Relaxed surfaces of Ca2CuAlO4 (P4/mmm)

Miller indices refer to the conventional cell with roughly a = 3.6 Å, c = 7.7 Å. A slab's termination, or an adsorbate's site, needn't be the most stable one. Unless it was free, the lattice is the bulk crystal's, which may come from another functional.

A (101) slab (8 Al, 16 Ca, 8 Cu and 32 O atoms), relaxed in r2SCAN:
64
Lattice="3.6237 0 0 0 16.9807 0 0 0 28.1283" pbc="T T F"
O 0 2.477 7.175
Al 1.812 2.78 7.618
O 1.812 4.232 8.586
Ca 0 0.235 8.684
Ca 0 8.684 8.748
O 1.812 13.039 8.726
O 1.812 10.127 8.933
O 1.812 1.632 8.968
Cu 1.812 5.907 9.188
Ca 0 11.903 9.265
Cu 1.812 14.639 9.361
Ca 0 3.385 9.924
O 1.812 7.525 9.894
O 1.812 16.292 10.077
O 0 9.659 10.748
Al 1.812 1.108 10.828
O 0 1.17 10.786
Al 1.812 9.865 10.785
O 1.812 2.982 11.539
Ca 0 7.397 11.713
O 1.812 11.457 11.719
Ca 0 15.809 11.811
Cu 1.812 4.588 12.365
O 1.812 8.864 12.355
Cu 1.812 13.111 12.411
O 1.812 0.405 12.494
Ca 0 10.404 13.069
Ca 0 1.814 13.197
O 1.812 6.186 13.171
O 1.812 14.736 13.213
O 0 8.108 14.02
Al 1.812 8.157 14.024
Al 1.812 16.524 14.104
O 0 16.574 14.108
Ca 0 5.888 14.931
O 1.812 9.946 14.916
O 1.812 1.516 14.957
Ca 0 14.278 15.06
O 1.812 7.296 15.635
Cu 1.812 11.571 15.718
Cu 1.812 3.113 15.763
O 1.812 15.818 15.773
Ca 0 8.873 16.317
Ca 0 0.304 16.416
O 1.812 13.225 16.41
O 1.812 4.719 16.589
O 0 6.531 17.342
Al 1.812 6.593 17.3
Al 1.812 14.817 17.343
O 0 15.022 17.38
O 1.812 8.39 18.051
O 1.812 0.177 18.235
Ca 0 4.316 18.205
Cu 1.812 10.042 18.767
Cu 1.812 1.794 18.94
Ca 0 12.779 18.863
O 1.812 6.069 19.161
O 1.812 14.555 19.196
Ca 0 7.466 19.445
O 1.812 11.643 19.402
Ca 0 15.997 19.38
O 1.812 3.469 19.542
Al 1.812 4.921 20.511
O 0 5.225 20.953

A (101) slab (4 Al, 8 Ca, 4 Cu and 16 O atoms), relaxed in r2SCAN with the first 12 atoms held:
32
Lattice="3.6237 0 0 0 8.4904 0 0 0 27.2539" pbc="T T F"
O 1.812 3.005 11.662
Ca 0 7.395 11.73
O 1.812 0.379 12.426
Cu 1.812 4.624 12.426
Ca 0 1.853 13.121
O 1.812 6.243 13.19
O 0 8.096 14.064
Al 1.812 8.096 14.064
O 1.812 1.458 14.939
Ca 0 5.848 15.007
Cu 1.812 3.077 15.703
O 1.812 7.322 15.703
O 0 2.83 7.277
Al 1.812 3.096 7.721
Ca 0 0.498 8.58
O 1.812 4.487 8.793
O 1.812 1.863 9.002
Cu 1.812 6.205 9.256
O 1.812 7.893 9.841
Ca 0 3.542 10.054
O 0 1.23 10.744
Al 1.812 1.2 10.813
O 1.812 4.751 16.344
Ca 0 0.303 16.407
Al 1.812 6.404 17.327
O 0 6.497 17.331
O 1.812 8.45 18.078
Cu 1.812 1.606 18.757
Ca 0 4.322 18.777
O 1.812 6.032 19.175
O 1.812 3.201 19.388
Ca 0 7.466 19.366

A (102) slab (8 Al, 16 Ca, 8 Cu and 32 O atoms), relaxed in r2SCAN:
64
Lattice="7.2474 0 0 0 10.5584 0 0 0 25.5608" pbc="T T F"
O 1.812 2.67 7.332
Ca 0.186 4.089 7.751
Ca 3.438 4.089 7.751
O 1.812 5.563 7.768
O 5.436 4.858 8.232
O 3.788 1.793 8.772
O 7.084 1.793 8.772
Al 1.812 1.854 8.867
Cu 1.812 6.862 8.912
Cu 5.436 6.414 9.09
Ca 3.657 9.544 9.179
Ca 7.215 9.544 9.179
Al 5.436 1.813 9.306
O 1.812 0.261 9.819
O 5.436 8.045 9.927
O 5.436 0.171 10.034
O 1.812 8.192 10.141
O 1.812 2.871 10.422
O 5.436 2.724 10.827
Ca 0.103 1.545 11.359
Ca 3.521 1.545 11.359
O 0.003 9.657 11.45
O 3.621 9.657 11.45
Cu 1.812 4.337 11.457
Al 1.812 9.606 11.458
Cu 5.436 4.296 11.645
Ca 3.656 7.171 11.611
Ca 7.215 7.171 11.611
Al 5.436 9.722 11.58
O 1.812 5.725 12.62
O 5.436 8.347 12.734
O 1.812 0.512 12.76
O 5.436 5.68 12.801
O 1.812 8.405 12.826
O 5.436 0.467 12.941
Cu 1.812 1.897 13.915
Ca 0.032 9.58 13.95
Ca 3.592 9.58 13.95
Al 1.812 7.029 13.981
Cu 5.436 1.855 14.104
O 3.626 7.094 14.111
Al 5.436 7.145 14.103
O 7.245 7.094 14.111
Ca 3.726 4.648 14.202
Ca 7.145 4.648 14.202
O 1.812 3.468 14.734
O 5.436 3.322 15.139
O 5.436 8.559 15.42
O 1.812 6.022 15.527
O 1.812 8.706 15.634
O 5.436 5.931 15.741
Al 1.812 4.38 16.255
Ca 0.033 7.208 16.381
Ca 3.591 7.208 16.381
Cu 1.812 10.337 16.471
Cu 5.436 9.889 16.649
Al 5.436 4.338 16.694
O 0.164 4.399 16.789
O 3.46 4.399 16.789
O 1.812 1.335 17.329
O 5.436 0.63 17.793
Ca 3.81 2.104 17.809
Ca 7.061 2.104 17.809
O 5.436 3.523 18.229

A (210) slab (14 Al, 28 Ca, 14 Cu and 56 O atoms), relaxed in r2SCAN with the first 42 atoms held:
112
Lattice="8.1028 0 0 0 15.3565 0 0 0 26.364" pbc="T T F"
Cu 4.051 0 11.561
O 4.051 1.79 11.561
O 0 3.839 11.561
Al 4.051 3.839 11.561
O 4.051 5.888 11.561
Cu 4.051 7.678 11.561
O 4.051 9.469 11.561
O 0 11.517 11.561
Al 4.051 11.517 11.561
O 4.051 13.566 11.561
Ca 6.482 2.209 12.372
O 2.431 3.839 12.372
Ca 6.482 5.469 12.372
Ca 6.482 9.887 12.372
O 2.431 11.517 12.372
Ca 6.482 13.147 12.372
Cu 0.81 0 13.182
O 0.81 1.79 13.182
Al 0.81 3.839 13.182
O 4.862 3.839 13.182
O 0.81 5.888 13.182
Cu 0.81 7.678 13.182
O 0.81 9.469 13.182
Al 0.81 11.517 13.182
O 4.862 11.517 13.182
O 0.81 13.566 13.182
Ca 3.241 2.209 13.992
O 7.293 3.839 13.992
Ca 3.241 5.469 13.992
Ca 3.241 9.887 13.992
O 7.293 11.517 13.992
Ca 3.241 13.147 13.992
Cu 5.672 0 14.803
O 5.672 1.79 14.803
O 1.621 3.839 14.803
Al 5.672 3.839 14.803
O 5.672 5.888 14.803
Cu 5.672 7.678 14.803
O 5.672 9.469 14.803
O 1.621 11.517 14.803
Al 5.672 11.517 14.803
O 5.672 13.566 14.803
O 2.715 4.444 7.26
O 2.278 10.199 7.477
Ca 8.017 10.188 7.701
Ca 0.838 5.529 7.756
O 2.95 13.321 8.047
Cu 2.374 8.501 8.176
O 6.165 3.988 8.323
O 6.305 11.417 8.319
Cu 2.754 15.116 8.279
Al 2.345 3.224 8.404
Al 2.384 11.709 8.395
O 2.764 1.535 8.556
Ca 4.394 5.349 8.636
O 2.366 6.879 8.874
O 0.769 3.675 9.032
O 0.788 11.687 9.104
Ca 4.957 13.162 9.197
Ca 5.066 2.201 9.283
Ca 5.018 9.831 9.369
Al 7.218 3.994 9.803
Cu 7.393 7.626 9.826
O 7.369 9.417 9.85
O 3.331 11.391 9.845
O 3.266 3.799 9.86
O 7.619 5.87 9.887
Al 7.268 11.735 9.908
O 7.167 13.545 10.133
Cu 7.225 15.32 10.107
O 7.196 1.709 10.199
Ca 1.45 2.147 10.822
O 5.701 3.871 10.827
Ca 1.691 5.507 10.821
O 5.689 11.477 10.789
Ca 1.566 9.866 10.875
Ca 1.566 13.236 10.885
Ca 0.055 2.188 15.489
Ca 0.055 5.557 15.479
Ca 0.171 9.825 15.542
O 4.022 11.549 15.537
Ca 8.033 13.185 15.543
O 4.034 3.799 15.575
O 2.557 5.867 16.231
O 2.528 9.388 16.165
Cu 2.498 7.642 16.257
O 2.354 1.739 16.514
O 6.392 3.713 16.519
Al 2.455 4.057 16.456
O 6.458 11.478 16.504
O 2.105 13.549 16.477
Cu 2.33 15.304 16.538
Al 2.505 11.673 16.561
Ca 4.705 2.153 16.995
Ca 4.658 9.879 17.081
Ca 4.766 5.484 17.167
O 0.833 4.009 17.26
O 0.852 11.353 17.332
O 7.358 14.557 17.49
Ca 5.329 13.027 17.728
O 6.959 9.214 17.808
O 3.418 3.739 18.045
Al 7.339 4.031 17.969
Al 7.378 10.902 17.96
O 3.558 11.666 18.041
Cu 6.97 7.438 18.085
Cu 7.349 0.823 18.188
O 6.773 5.643 18.317
Ca 0.782 13.207 18.608
Ca 1.706 2.509 18.662
O 7.445 2.521 18.887
O 7.009 12.122 19.104

A (100) slab (6 Al, 12 Ca, 6 Cu and 24 O atoms), relaxed in r2SCAN:
48
Lattice="3.6237 0 0 0 15.3565 0 0 0 25.8911" pbc="T T F"
O 1.812 3.839 7.301
Ca 0 2.221 7.689
Ca 0 5.457 7.689
O 1.812 1.789 9.107
O 1.812 5.89 9.107
O 0 3.839 9.233
O 0 11.517 9.153
Al 1.812 3.839 9.257
Cu 1.812 7.722 9.303
Cu 1.812 15.312 9.303
Al 1.812 11.517 9.383
O 1.812 9.467 9.613
O 1.812 13.568 9.613
O 1.812 3.839 11.048
Ca 0 9.864 11.031
Ca 0 13.17 11.031
Ca 0 2.181 11.21
Ca 0 5.497 11.21
O 1.812 11.517 11.179
O 1.812 1.786 12.775
O 1.812 5.892 12.775
Cu 1.812 0 12.946
O 0 3.839 12.883
Al 1.812 3.839 12.917
Cu 1.812 7.678 12.946
O 0 11.517 13.008
Al 1.812 11.517 12.974
O 1.812 9.464 13.116
O 1.812 13.571 13.116
O 1.812 3.839 14.712
Ca 0 9.859 14.682
Ca 0 13.176 14.682
O 1.812 11.517 14.844
Ca 0 2.186 14.86
Ca 0 5.492 14.86
O 1.812 1.788 16.279
O 1.812 5.89 16.279
Al 1.812 3.839 16.508
Cu 1.812 0.044 16.588
Cu 1.812 7.634 16.588
Al 1.812 11.517 16.634
O 0 3.839 16.738
O 0 11.517 16.658
O 1.812 9.467 16.784
O 1.812 13.568 16.784
Ca 0 9.9 18.202
Ca 0 13.135 18.202
O 1.812 11.517 18.59
